Relaxed structures: P6/mmm TaB2(10-11) on P63/mmc WSe2(0001)

5 cells of TaB2(10-11) on 7 of WSe2(0001), with [1-543] along [5-4-10]; the film is strained by +2.6% and −1.9% in the plane and +0.3% along its normal. The learned potential PET-MAD placed the film on the substrate, for up to three pairs of terminations. DFT then relaxed up to 6 Å on each side of the interface, with the rest of the substrate held and the rest of the film rigid, and the same atoms of each slab alone.

The strained slab of P6/mmm TaB2(10-11) alone (60 B and 30 Ta atoms), relaxed in r2SCAN+rVV10:
90
Lattice="-1.6497 8.5719 0 -6.5986 -5.7146 0 0 0 24" pbc="T T F"
B -4.282 -3.627 6.489
B -6.262 -1.341 6.489
B -1.973 0.374 6.489
B -3.952 2.659 6.489
B -1.643 6.66 6.489
B -5.766 -2.913 6.805
B -1.477 -1.199 6.805
B -3.457 1.087 6.807
B -5.436 3.372 6.804
B -1.147 5.087 6.803
Ta -6.198 -5.285 6.907
Ta -3.889 -1.285 6.907
Ta -5.868 1.001 6.907
Ta -1.579 2.715 6.907
Ta -3.558 5.001 6.907
B -6.619 -3.649 8.543
B -2.33 -1.935 8.543
B -4.31 0.351 8.543
B -6.289 2.637 8.543
B -2 4.351 8.543
Ta -4.223 -3.57 8.898
Ta -6.203 -1.284 8.898
Ta -1.914 0.43 8.898
Ta -3.893 2.716 8.898
Ta -1.584 6.717 8.898
B -6.086 -5.187 9.219
B -3.777 -1.186 9.219
B -5.756 1.099 9.219
B -1.467 2.814 9.219
B -3.447 5.1 9.219
B -4.667 -1.961 10.604
B -0.378 -0.247 10.604
B -6.646 0.325 10.604
B -2.357 2.039 10.604
B -4.337 4.325 10.604
Ta -6.539 -3.586 10.965
Ta -2.25 -1.872 10.965
Ta -4.229 0.414 10.965
Ta -6.209 2.7 10.965
Ta -1.92 4.414 10.965
B -4.108 -3.473 11.306
B -6.088 -1.187 11.306
B -1.799 0.527 11.306
B -3.778 2.813 11.306
B -1.469 6.813 11.306
B -4.974 -4.223 12.695
B -6.953 -1.937 12.695
B -2.664 -0.223 12.695
B -4.644 2.063 12.695
B -2.334 6.064 12.695
Ta -4.521 -1.831 13.041
Ta -0.232 -0.117 13.041
Ta -6.5 0.455 13.041
Ta -2.211 2.169 13.041
Ta -4.191 4.455 13.041
B -6.388 -3.448 13.387
B -2.099 -1.733 13.387
B -4.079 0.553 13.387
B -6.058 2.838 13.387
B -1.769 4.553 13.387
B -2.977 -2.495 14.771
B -4.957 -0.209 14.771
B -0.668 1.506 14.771
B -6.936 2.077 14.771
B -2.647 3.791 14.771
Ta -4.835 -4.103 15.105
Ta -6.815 -1.817 15.105
Ta -2.526 -0.103 15.105
Ta -4.505 2.183 15.105
Ta -2.196 6.183 15.105
B -4.419 -1.742 15.458
B -0.13 -0.028 15.458
B -6.399 0.544 15.458
B -2.109 2.258 15.458
B -4.089 4.544 15.458
B -5.27 -2.477 17.119
Ta -2.844 -2.378 17.094
B -0.981 -0.763 17.119
B -7.249 -0.191 17.119
Ta -4.824 -0.092 17.094
B -2.96 1.523 17.119
Ta -0.535 1.622 17.094
Ta -6.803 2.193 17.094
B -4.94 3.809 17.119
Ta -2.514 3.908 17.094
B -4.776 -4.051 17.499
B -6.756 -1.766 17.499
B -2.467 -0.051 17.499
B -4.446 2.235 17.499
B -2.137 6.235 17.499
